Relaxed structures from a DFT study of the reaction SiMe3Cl → SiMe3* + Cl* (dissociative adsorption) on bare TiN(100)

They can include metastable forms and reference structures, such as a clean host or a free molecule. Learned potentials proposed many of the starting structures, and made any amorphous part.

A slab (C3ClH9N52SiTi52), relaxed in r2SCAN+rVV10 with the first 52 atoms held:
118
Lattice="10.77 0 0 0 10.77 0 0 0 25" pbc="T T F"
N 0 0 6
Ti 2.071 0.414 6
N 4.142 0.828 6
Ti 6.213 1.243 6
N 8.285 1.657 6
Ti 10.356 2.071 6
N 1.657 2.485 6
Ti 3.728 2.9 6
N 5.799 3.314 6
Ti 7.87 3.728 6
N 9.941 4.142 6
Ti 1.243 4.557 6
N 3.314 4.971 6
Ti 5.385 5.385 6
N 7.456 5.799 6
Ti 9.527 6.213 6
N 0.828 6.628 6
Ti 2.9 7.042 6
N 4.971 7.456 6
Ti 7.042 7.87 6
N 9.113 8.285 6
Ti 0.414 8.699 6
N 2.485 9.113 6
Ti 4.557 9.527 6
N 6.628 9.941 6
Ti 8.699 10.356 6
Ti 0 0 8.112
N 2.071 0.414 8.112
Ti 4.142 0.828 8.112
N 6.213 1.243 8.112
Ti 8.285 1.657 8.112
N 10.356 2.071 8.112
Ti 1.657 2.485 8.112
N 3.728 2.9 8.112
Ti 5.799 3.314 8.112
N 7.87 3.728 8.112
Ti 9.941 4.142 8.112
N 1.243 4.557 8.112
Ti 3.314 4.971 8.112
N 5.385 5.385 8.112
Ti 7.456 5.799 8.112
N 9.527 6.213 8.112
Ti 0.828 6.628 8.112
N 2.9 7.042 8.112
Ti 4.971 7.456 8.112
N 7.042 7.87 8.112
Ti 9.113 8.285 8.112
N 0.414 8.699 8.112
Ti 2.485 9.113 8.112
N 4.557 9.527 8.112
Ti 6.628 9.941 8.112
N 8.699 10.356 8.112
N 0 0.002 10.24
Ti 2.068 0.425 10.232
N 4.141 0.829 10.242
Ti 6.21 1.244 10.224
N 8.286 1.658 10.239
Ti 10.366 2.078 10.244
N 1.656 2.486 10.244
Ti 3.715 2.898 10.233
N 5.798 3.314 10.243
Ti 7.878 3.728 10.23
N 9.943 4.143 10.237
Ti 1.239 4.545 10.239
N 3.312 4.969 10.243
Ti 5.386 5.383 10.225
N 7.456 5.799 10.24
Ti 9.529 6.209 10.231
N 0.829 6.626 10.241
Ti 2.9 7.038 10.225
N 4.971 7.455 10.24
Ti 7.043 7.871 10.227
N 9.114 8.285 10.242
Ti 0.414 8.701 10.225
N 2.484 9.115 10.242
Ti 4.555 9.527 10.227
N 6.627 9.942 10.241
Ti 8.7 10.359 10.227
Ti 4.145 0.827 12.236
Ti 8.28 1.652 12.23
Ti 5.797 3.314 12.235
Ti 9.94 4.147 12.247
Ti 3.315 4.972 12.238
Ti 7.452 5.802 12.234
Ti 0.831 6.633 12.233
Ti 4.969 7.457 12.236
Ti 9.113 8.285 12.237
Ti 2.486 9.113 12.235
Ti 6.627 9.94 12.236
Ti 0.002 10.766 12.234
Ti 1.657 2.482 12.286
N 2.073 0.405 12.378
N 6.213 1.242 12.393
N 10.348 2.068 12.395
N 3.737 2.901 12.382
N 7.864 3.728 12.391
N 1.243 4.567 12.386
N 5.385 5.386 12.393
N 9.526 6.219 12.391
N 2.9 7.043 12.393
N 7.041 7.87 12.393
N 0.414 8.699 12.394
N 4.557 9.526 12.392
N 8.697 10.355 12.396
H 9.142 3.691 14.598
H 10.576 4.735 14.833
H 9.689 0.788 14.853
Cl 1.895 2.442 15.082
C 9.889 4.037 15.323
C 9.929 0.991 15.901
Si 0.047 2.61 16.079
H 9.344 4.603 16.084
H 10.526 0.16 16.282
H 8.986 1.014 16.455
C 0.493 2.963 17.849
H 1.059 3.893 17.93
H 1.095 2.161 18.279
H 10.356 3.066 18.45

A slab (C3ClH9N52SiTi52), relaxed in r2SCAN+rVV10 with the first 52 atoms held:
118
Lattice="10.77 0 0 0 10.77 0 0 0 25" pbc="T T F"
N 0 0 6
Ti 2.071 0.414 6
N 4.142 0.828 6
Ti 6.213 1.243 6
N 8.285 1.657 6
Ti 10.356 2.071 6
N 1.657 2.485 6
Ti 3.728 2.9 6
N 5.799 3.314 6
Ti 7.87 3.728 6
N 9.941 4.142 6
Ti 1.243 4.557 6
N 3.314 4.971 6
Ti 5.385 5.385 6
N 7.456 5.799 6
Ti 9.527 6.213 6
N 0.828 6.628 6
Ti 2.9 7.042 6
N 4.971 7.456 6
Ti 7.042 7.87 6
N 9.113 8.285 6
Ti 0.414 8.699 6
N 2.485 9.113 6
Ti 4.557 9.527 6
N 6.628 9.941 6
Ti 8.699 10.356 6
Ti 0 0 8.112
N 2.071 0.414 8.112
Ti 4.142 0.828 8.112
N 6.213 1.243 8.112
Ti 8.285 1.657 8.112
N 10.356 2.071 8.112
Ti 1.657 2.485 8.112
N 3.728 2.9 8.112
Ti 5.799 3.314 8.112
N 7.87 3.728 8.112
Ti 9.941 4.142 8.112
N 1.243 4.557 8.112
Ti 3.314 4.971 8.112
N 5.385 5.385 8.112
Ti 7.456 5.799 8.112
N 9.527 6.213 8.112
Ti 0.828 6.628 8.112
N 2.9 7.042 8.112
Ti 4.971 7.456 8.112
N 7.042 7.87 8.112
Ti 9.113 8.285 8.112
N 0.414 8.699 8.112
Ti 2.485 9.113 8.112
N 4.557 9.527 8.112
Ti 6.628 9.941 8.112
N 8.699 10.356 8.112
N -0.001 0.002 10.242
Ti 2.071 0.414 10.227
N 4.142 0.829 10.241
Ti 6.213 1.244 10.228
N 8.285 1.657 10.241
Ti 10.354 2.082 10.233
N 1.656 2.485 10.243
Ti 3.726 2.9 10.226
N 5.8 3.314 10.239
Ti 7.88 3.729 10.234
N 9.941 4.143 10.244
Ti 1.232 4.554 10.235
N 3.311 4.97 10.243
Ti 5.386 5.383 10.228
N 7.457 5.799 10.235
Ti 9.53 6.204 10.234
N 0.829 6.626 10.243
Ti 2.9 7.041 10.227
N 4.971 7.456 10.242
Ti 7.042 7.871 10.228
N 9.114 8.284 10.241
Ti 0.414 8.696 10.225
N 2.484 9.112 10.241
Ti 4.556 9.528 10.227
N 6.628 9.942 10.242
Ti 8.699 10.358 10.225
Ti 0 -0.001 12.236
Ti 4.142 0.828 12.237
Ti 8.286 1.655 12.235
Ti 1.657 2.484 12.238
Ti 5.799 3.31 12.234
Ti 3.314 4.97 12.237
Ti 7.454 5.802 12.225
Ti 0.829 6.628 12.239
Ti 4.97 7.457 12.237
Ti 9.116 8.287 12.233
Ti 2.485 9.113 12.237
Ti 6.628 9.941 12.237
Ti 9.936 4.144 12.284
N 2.072 0.413 12.393
N 6.213 1.242 12.397
N 10.357 2.063 12.379
N 3.728 2.899 12.393
N 7.863 3.727 12.378
N 1.249 4.558 12.385
N 5.385 5.385 12.398
N 9.524 6.222 12.384
N 2.9 7.042 12.394
N 7.042 7.872 12.396
N 0.414 8.699 12.394
N 4.556 9.527 12.394
N 8.699 10.356 12.393
H 6.405 4.393 14.764
H 8.065 6.863 14.841
Cl 10.012 4.033 15.101
H 6.982 2.877 15.481
C 6.818 3.94 15.67
C 8.304 6.632 15.884
H 9.255 7.113 16.121
Si 8.38 4.803 16.195
H 6.067 4.035 16.46
H 7.526 7.082 16.507
C 8.8 4.422 17.965
H 8.888 3.346 18.124
H 9.745 4.885 18.255
H 8.019 4.799 18.63

A slab (C3ClH9N52SiTi52), relaxed in r2SCAN+rVV10 with the first 52 atoms held:
118
Lattice="10.77 0 0 0 10.77 0 0 0 25" pbc="T T F"
N 0 0 6
Ti 2.071 0.414 6
N 4.142 0.828 6
Ti 6.213 1.243 6
N 8.285 1.657 6
Ti 10.356 2.071 6
N 1.657 2.485 6
Ti 3.728 2.9 6
N 5.799 3.314 6
Ti 7.87 3.728 6
N 9.941 4.142 6
Ti 1.243 4.557 6
N 3.314 4.971 6
Ti 5.385 5.385 6
N 7.456 5.799 6
Ti 9.527 6.213 6
N 0.828 6.628 6
Ti 2.9 7.042 6
N 4.971 7.456 6
Ti 7.042 7.87 6
N 9.113 8.285 6
Ti 0.414 8.699 6
N 2.485 9.113 6
Ti 4.557 9.527 6
N 6.628 9.941 6
Ti 8.699 10.356 6
Ti 0 0 8.112
N 2.071 0.414 8.112
Ti 4.142 0.828 8.112
N 6.213 1.243 8.112
Ti 8.285 1.657 8.112
N 10.356 2.071 8.112
Ti 1.657 2.485 8.112
N 3.728 2.9 8.112
Ti 5.799 3.314 8.112
N 7.87 3.728 8.112
Ti 9.941 4.142 8.112
N 1.243 4.557 8.112
Ti 3.314 4.971 8.112
N 5.385 5.385 8.112
Ti 7.456 5.799 8.112
N 9.527 6.213 8.112
Ti 0.828 6.628 8.112
N 2.9 7.042 8.112
Ti 4.971 7.456 8.112
N 7.042 7.87 8.112
Ti 9.113 8.285 8.112
N 0.414 8.699 8.112
Ti 2.485 9.113 8.112
N 4.557 9.527 8.112
Ti 6.628 9.941 8.112
N 8.699 10.356 8.112
N -0.001 0.001 10.242
Ti 2.07 0.416 10.229
N 4.143 0.829 10.24
Ti 6.212 1.253 10.232
N 8.284 1.657 10.243
Ti 10.354 2.071 10.227
N 1.658 2.485 10.239
Ti 3.737 2.901 10.233
N 5.799 3.314 10.244
Ti 7.86 3.726 10.235
N 9.939 4.141 10.243
Ti 1.244 4.554 10.229
N 3.314 4.971 10.235
Ti 5.387 5.375 10.234
N 7.456 5.797 10.243
Ti 9.528 6.212 10.227
N 0.829 6.627 10.242
Ti 2.9 7.043 10.228
N 4.972 7.455 10.24
Ti 7.042 7.867 10.226
N 9.113 8.284 10.241
Ti 0.414 8.699 10.227
N 2.486 9.114 10.242
Ti 4.557 9.529 10.225
N 6.627 9.943 10.242
Ti 8.698 10.355 10.227
Ti 0 -0.001 12.238
Ti 4.144 0.825 12.234
Ti 8.285 1.656 12.238
Ti 1.657 2.482 12.235
Ti 9.942 4.142 12.238
Ti 3.312 4.974 12.225
Ti 7.457 5.798 12.239
Ti 0.827 6.629 12.237
Ti 4.974 7.459 12.233
Ti 9.112 8.284 12.237
Ti 2.486 9.113 12.237
Ti 6.628 9.941 12.236
Ti 5.792 3.314 12.284
N 2.072 0.413 12.397
N 6.215 1.234 12.379
N 10.356 2.07 12.394
N 3.721 2.899 12.375
N 7.877 3.729 12.388
N 1.243 4.557 12.399
N 5.382 5.393 12.384
N 9.528 6.213 12.394
N 2.9 7.043 12.394
N 7.042 7.87 12.394
N 0.414 8.698 12.394
N 4.557 9.527 12.393
N 8.699 10.355 12.393
H 2.139 3.483 14.741
H 3.803 5.95 14.82
Cl 5.816 3.19 15.107
H 2.815 1.938 15.299
C 2.6 2.968 15.59
C 3.984 5.705 15.871
Si 4.122 3.877 16.161
H 4.895 6.223 16.177
H 1.866 2.946 16.401
H 3.147 6.11 16.447
C 4.507 3.49 17.938
H 4.618 2.415 18.09
H 5.43 3.975 18.257
H 3.697 3.84 18.583

A slab (C3ClH9N52SiTi52), relaxed in r2SCAN+rVV10 with the first 52 atoms held:
118
Lattice="10.77 0 0 0 10.77 0 0 0 25" pbc="T T F"
N 0 0 6
Ti 2.071 0.414 6
N 4.142 0.828 6
Ti 6.214 1.243 6
N 8.285 1.657 6
Ti 10.356 2.071 6
N 1.657 2.485 6
Ti 3.728 2.9 6
N 5.799 3.314 6
Ti 7.87 3.728 6
N 9.942 4.142 6
Ti 1.243 4.557 6
N 3.314 4.971 6
Ti 5.385 5.385 6
N 7.456 5.799 6
Ti 9.527 6.214 6
N 0.828 6.628 6
Ti 2.9 7.042 6
N 4.971 7.456 6
Ti 7.042 7.87 6
N 9.113 8.285 6
Ti 0.414 8.699 6
N 2.485 9.113 6
Ti 4.557 9.527 6
N 6.628 9.942 6
Ti 8.699 10.356 6
Ti 0 0 8.112
N 2.071 0.414 8.112
Ti 4.142 0.828 8.112
N 6.214 1.243 8.112
Ti 8.285 1.657 8.112
N 10.356 2.071 8.112
Ti 1.657 2.485 8.112
N 3.728 2.9 8.112
Ti 5.799 3.314 8.112
N 7.87 3.728 8.112
Ti 9.942 4.142 8.112
N 1.243 4.557 8.112
Ti 3.314 4.971 8.112
N 5.385 5.385 8.112
Ti 7.456 5.799 8.112
N 9.527 6.214 8.112
Ti 0.828 6.628 8.112
N 2.9 7.042 8.112
Ti 4.971 7.456 8.112
N 7.042 7.87 8.112
Ti 9.113 8.285 8.112
N 0.414 8.699 8.112
Ti 2.485 9.113 8.112
N 4.557 9.527 8.112
Ti 6.628 9.942 8.112
N 8.699 10.356 8.112
N 0 0 10.24
Ti 2.071 0.417 10.226
N 4.142 0.83 10.241
Ti 6.211 1.253 10.232
N 8.283 1.658 10.241
Ti 10.353 2.071 10.225
N 1.658 2.487 10.239
Ti 3.738 2.906 10.243
N 5.799 3.314 10.243
Ti 7.857 3.727 10.233
N 9.94 4.141 10.243
Ti 1.252 4.558 10.23
N 3.316 4.971 10.237
Ti 5.383 5.373 10.239
N 7.455 5.798 10.243
Ti 9.528 6.212 10.225
N 0.829 6.627 10.24
Ti 2.901 7.038 10.231
N 4.971 7.454 10.241
Ti 7.042 7.867 10.224
N 9.113 8.284 10.24
Ti 0.415 8.698 10.226
N 2.487 9.113 10.242
Ti 4.557 9.529 10.223
N 6.628 9.942 10.241
Ti 8.698 10.356 10.226
Ti 4.144 0.823 12.234
Ti 8.288 1.655 12.235
Ti 1.652 2.48 12.229
Ti 9.94 4.143 12.235
Ti 3.313 4.976 12.246
Ti 7.457 5.801 12.238
Ti 0.826 6.631 12.234
Ti 4.974 7.462 12.233
Ti 9.112 8.284 12.235
Ti 2.486 9.113 12.236
Ti 6.63 9.941 12.234
Ti -0.001 10.767 12.236
Ti 5.799 3.312 12.286
N 2.07 0.413 12.395
N 6.216 1.232 12.377
N 10.356 2.07 12.392
N 3.721 2.896 12.395
N 7.88 3.729 12.38
N 1.238 4.555 12.391
N 5.386 5.396 12.386
N 9.527 6.214 12.393
N 2.898 7.046 12.392
N 7.043 7.872 12.393
N 0.414 8.699 12.393
N 4.557 9.528 12.394
N 8.7 10.355 12.392
H 2.547 4.499 14.588
H 3.071 1.607 14.88
H 3.934 5.586 14.897
Cl 6.049 3.284 15.071
C 3.259 4.851 15.345
C 3.339 1.806 15.922
Si 4.211 3.436 16.09
H 2.669 5.373 16.105
H 3.96 0.982 16.279
H 2.413 1.811 16.505
C 4.683 3.789 17.853
H 5.227 4.732 17.931
H 5.316 2.998 18.259
H 3.789 3.862 18.477

A slab (C3ClH9N52SiTi52), relaxed in r2SCAN+rVV10 with the first 52 atoms held:
118
Lattice="10.77 0 0 0 10.77 0 0 0 25" pbc="T T F"
N 0 0 6
Ti 2.071 0.414 6
N 4.142 0.828 6
Ti 6.213 1.243 6
N 8.285 1.657 6
Ti 10.356 2.071 6
N 1.657 2.485 6
Ti 3.728 2.9 6
N 5.799 3.314 6
Ti 7.87 3.728 6
N 9.941 4.142 6
Ti 1.243 4.557 6
N 3.314 4.971 6
Ti 5.385 5.385 6
N 7.456 5.799 6
Ti 9.527 6.213 6
N 0.828 6.628 6
Ti 2.9 7.042 6
N 4.971 7.456 6
Ti 7.042 7.87 6
N 9.113 8.285 6
Ti 0.414 8.699 6
N 2.485 9.113 6
Ti 4.557 9.527 6
N 6.628 9.941 6
Ti 8.699 10.356 6
Ti 0 0 8.112
N 2.071 0.414 8.112
Ti 4.142 0.828 8.112
N 6.213 1.243 8.112
Ti 8.285 1.657 8.112
N 10.356 2.071 8.112
Ti 1.657 2.485 8.112
N 3.728 2.9 8.112
Ti 5.799 3.314 8.112
N 7.87 3.728 8.112
Ti 9.941 4.142 8.112
N 1.243 4.557 8.112
Ti 3.314 4.971 8.112
N 5.385 5.385 8.112
Ti 7.456 5.799 8.112
N 9.527 6.213 8.112
Ti 0.828 6.628 8.112
N 2.9 7.042 8.112
Ti 4.971 7.456 8.112
N 7.042 7.87 8.112
Ti 9.113 8.285 8.112
N 0.414 8.699 8.112
Ti 2.485 9.113 8.112
N 4.557 9.527 8.112
Ti 6.628 9.941 8.112
N 8.699 10.356 8.112
N 10.767 0 10.237
Ti 2.063 0.414 10.214
N 4.144 0.827 10.238
Ti 6.235 1.254 10.223
Ti 10.33 2.064 10.216
N 1.653 2.483 10.235
Ti 3.737 2.909 10.224
N 5.799 3.316 10.241
Ti 7.863 3.715 10.233
N 9.942 4.14 10.239
Ti 1.251 4.555 10.227
N 3.318 4.972 10.239
N 7.456 5.793 10.237
Ti 9.509 6.207 10.231
N 0.827 6.627 10.239
Ti 2.919 7.04 10.234
N 4.974 7.456 10.237
Ti 7.033 7.858 10.245
N 9.11 8.289 10.238
Ti 0.413 8.701 10.216
N 2.484 9.112 10.235
Ti 4.558 9.513 10.235
N 6.628 9.943 10.241
Ti 8.696 10.377 10.214
N 8.283 1.659 10.267
Ti 5.393 5.393 10.264
Ti 10.762 0.005 12.235
Ti 4.124 0.808 12.226
Ti 1.659 2.467 12.225
Ti 5.808 3.215 12.238
Ti 9.962 4.123 12.235
Ti 3.224 4.95 12.235
Ti 0.811 6.636 12.23
Ti 9.118 8.302 12.226
Ti 2.46 9.117 12.229
Ti 6.646 9.97 12.237
N 10.371 2.069 12.344
N 7.871 3.735 12.334
Ti 7.557 5.817 12.259
Ti 4.955 7.554 12.261
N 8.706 10.347 12.343
N 2.064 0.412 12.382
N 6.197 1.236 12.351
Ti 8.305 1.662 12.442
N 3.724 2.893 12.372
N 1.244 4.55 12.398
N 9.541 6.217 12.387
N 2.89 7.04 12.38
N 7.048 7.881 12.389
N 0.41 8.703 12.384
N 4.548 9.537 12.394
N 5.383 5.379 12.658
Si 5.545 5.523 14.405
H 8.066 6.173 14.507
H 5.073 8.062 14.578
Cl 8.254 1.689 14.83
H 7.747 4.489 14.994
C 7.339 5.503 14.988
H 3.675 7.078 15.043
H 5.196 3.136 15.065
H 3.656 4.002 15.087
C 4.765 7.118 15.051
C 4.725 4.098 15.3
H 7.307 5.856 16.024
H 5.092 7.224 16.09
H 4.841 4.247 16.378

A slab (C3ClH9N52SiTi52), relaxed in r2SCAN+rVV10 with the first 52 atoms held:
118
Lattice="10.77 0 0 0 10.77 0 0 0 25" pbc="T T F"
N 0 0 6
Ti 2.071 0.414 6
N 4.142 0.828 6
Ti 6.213 1.243 6
N 8.285 1.657 6
Ti 10.356 2.071 6
N 1.657 2.485 6
Ti 3.728 2.9 6
N 5.799 3.314 6
Ti 7.87 3.728 6
N 9.941 4.142 6
Ti 1.243 4.557 6
N 3.314 4.971 6
Ti 5.385 5.385 6
N 7.456 5.799 6
Ti 9.527 6.213 6
N 0.828 6.628 6
Ti 2.9 7.042 6
N 4.971 7.456 6
Ti 7.042 7.87 6
N 9.113 8.285 6
Ti 0.414 8.699 6
N 2.485 9.113 6
Ti 4.557 9.527 6
N 6.628 9.941 6
Ti 8.699 10.356 6
Ti 0 0 8.112
N 2.071 0.414 8.112
Ti 4.142 0.828 8.112
N 6.213 1.243 8.112
Ti 8.285 1.657 8.112
N 10.356 2.071 8.112
Ti 1.657 2.485 8.112
N 3.728 2.9 8.112
Ti 5.799 3.314 8.112
N 7.87 3.728 8.112
Ti 9.941 4.142 8.112
N 1.243 4.557 8.112
Ti 3.314 4.971 8.112
N 5.385 5.385 8.112
Ti 7.456 5.799 8.112
N 9.527 6.213 8.112
Ti 0.828 6.628 8.112
N 2.9 7.042 8.112
Ti 4.971 7.456 8.112
N 7.042 7.87 8.112
Ti 9.113 8.285 8.112
N 0.414 8.699 8.112
Ti 2.485 9.113 8.112
N 4.557 9.527 8.112
Ti 6.628 9.941 8.112
N 8.699 10.356 8.112
N 0 0.001 10.235
Ti 2.067 0.418 10.213
N 4.146 0.831 10.242
Ti 6.234 1.261 10.235
Ti 10.331 2.065 10.211
N 1.655 2.484 10.236
Ti 3.744 2.92 10.245
N 5.799 3.316 10.245
Ti 7.856 3.706 10.236
N 9.941 4.14 10.241
Ti 1.259 4.556 10.232
N 3.315 4.973 10.232
N 7.454 5.792 10.241
Ti 9.518 6.205 10.223
N 0.826 6.627 10.235
Ti 2.912 7.03 10.238
N 4.973 7.456 10.238
Ti 7.037 7.866 10.226
N 9.112 8.288 10.235
Ti 0.415 8.701 10.216
N 2.485 9.112 10.237
Ti 4.558 9.52 10.23
N 6.628 9.946 10.239
Ti 8.696 10.379 10.209
N 8.284 1.658 10.267
Ti 5.378 5.382 10.268
Ti 10.767 0 12.234
Ti 4.124 0.808 12.232
Ti 1.656 2.461 12.222
Ti 9.955 4.127 12.235
Ti 7.547 5.819 12.232
Ti 0.802 6.643 12.228
Ti 4.968 7.559 12.24
Ti 9.115 8.298 12.222
Ti 2.465 9.116 12.23
Ti 6.646 9.969 12.235
N 10.378 2.07 12.325
Ti 5.825 3.217 12.267
Ti 3.209 4.956 12.26
N 8.709 10.336 12.319
N 2.066 0.412 12.383
N 6.209 1.234 12.371
Ti 8.323 1.647 12.44
N 3.725 2.891 12.389
N 7.876 3.739 12.362
N 1.227 4.551 12.385
N 9.527 6.217 12.393
N 2.892 7.053 12.378
N 7.048 7.877 12.372
N 0.41 8.702 12.384
N 4.554 9.535 12.4
N 5.38 5.402 12.648
Si 5.171 5.313 14.393
H 2.657 4.542 14.465
H 5.773 2.838 14.658
Cl 8.493 1.481 14.816
H 5.356 7.781 14.903
C 3.364 5.218 14.964
H 2.903 6.205 15.02
C 6.036 3.813 15.096
H 7.124 3.874 15.057
H 6.908 6.982 15.123
C 5.83 6.851 15.245
H 3.428 4.817 15.981
H 5.749 3.714 16.148
H 5.617 6.772 16.316

A slab (C3ClH9N52SiTi52), relaxed in r2SCAN+rVV10 with the first 52 atoms held:
118
Lattice="10.77 0 0 0 10.77 0 0 0 25" pbc="T T F"
N 0 0 6
Ti 2.071 0.414 6
N 4.142 0.828 6
Ti 6.214 1.243 6
N 8.285 1.657 6
Ti 10.356 2.071 6
N 1.657 2.485 6
Ti 3.728 2.9 6
N 5.799 3.314 6
Ti 7.87 3.728 6
N 9.942 4.142 6
Ti 1.243 4.557 6
N 3.314 4.971 6
Ti 5.385 5.385 6
N 7.456 5.799 6
Ti 9.527 6.214 6
N 0.828 6.628 6
Ti 2.9 7.042 6
N 4.971 7.456 6
Ti 7.042 7.87 6
N 9.113 8.285 6
Ti 0.414 8.699 6
N 2.485 9.113 6
Ti 4.557 9.527 6
N 6.628 9.942 6
Ti 8.699 10.356 6
Ti 0 0 8.112
N 2.071 0.414 8.112
Ti 4.142 0.828 8.112
N 6.214 1.243 8.112
Ti 8.285 1.657 8.112
N 10.356 2.071 8.112
Ti 1.657 2.485 8.112
N 3.728 2.9 8.112
Ti 5.799 3.314 8.112
N 7.87 3.728 8.112
Ti 9.942 4.142 8.112
N 1.243 4.557 8.112
Ti 3.314 4.971 8.112
N 5.385 5.385 8.112
Ti 7.456 5.799 8.112
N 9.527 6.214 8.112
Ti 0.828 6.628 8.112
N 2.9 7.042 8.112
Ti 4.971 7.456 8.112
N 7.042 7.87 8.112
Ti 9.113 8.285 8.112
N 0.414 8.699 8.112
Ti 2.485 9.113 8.112
N 4.557 9.527 8.112
Ti 6.628 9.942 8.112
N 8.699 10.356 8.112
N 0.005 0 10.234
Ti 2.094 0.42 10.215
Ti 6.189 1.243 10.222
N 8.282 1.656 10.235
Ti 10.362 2.066 10.215
N 1.66 2.485 10.238
Ti 3.735 2.892 10.234
N 5.797 3.314 10.242
Ti 7.859 3.729 10.226
N 9.946 4.141 10.236
Ti 1.263 4.561 10.234
N 3.317 4.968 10.238
N 7.452 5.796 10.239
Ti 9.518 6.212 10.227
N 0.83 6.63 10.238
Ti 2.92 7.038 10.243
N 4.971 7.461 10.236
Ti 7.026 7.86 10.237
N 9.11 8.285 10.237
Ti 0.418 8.702 10.215
N 2.487 9.113 10.24
Ti 4.555 9.533 10.229
N 6.627 9.942 10.239
Ti 8.697 10.356 10.214
N 4.143 0.828 10.266
Ti 5.375 5.388 10.263
Ti 8.31 1.658 12.224
Ti 1.659 2.457 12.233
Ti 5.814 3.217 12.237
Ti 9.963 4.129 12.229
Ti 7.552 5.802 12.236
Ti 0.806 6.646 12.231
Ti 9.111 8.301 12.23
Ti 2.467 9.121 12.235
Ti 6.638 9.97 12.234
Ti 10.765 10.766 12.225
N 2.052 0.408 12.343
N 3.726 2.907 12.335
Ti 3.213 4.959 12.261
Ti 4.963 7.549 12.258
Ti 4.129 0.806 12.44
N 6.236 1.244 12.352
N 10.36 2.065 12.382
N 7.878 3.723 12.373
N 1.232 4.55 12.389
N 9.53 6.215 12.401
N 2.89 7.046 12.387
N 7.05 7.873 12.377
N 0.409 8.705 12.383
N 4.556 9.525 12.356
N 8.703 10.359 12.382
N 5.392 5.38 12.655
Si 5.196 5.502 14.401
H 2.636 5.049 14.519
H 4.655 8.066 14.516
Cl 4.15 0.85 14.834
H 3.622 3.651 15.008
C 3.577 4.743 15
C 5.257 7.29 15.013
H 6.535 3.51 15.112
H 7.558 4.948 15.068
H 6.282 7.662 15.07
C 6.554 4.587 15.311
H 3.46 5.081 16.036
H 4.853 7.27 16.03
H 6.407 4.718 16.388
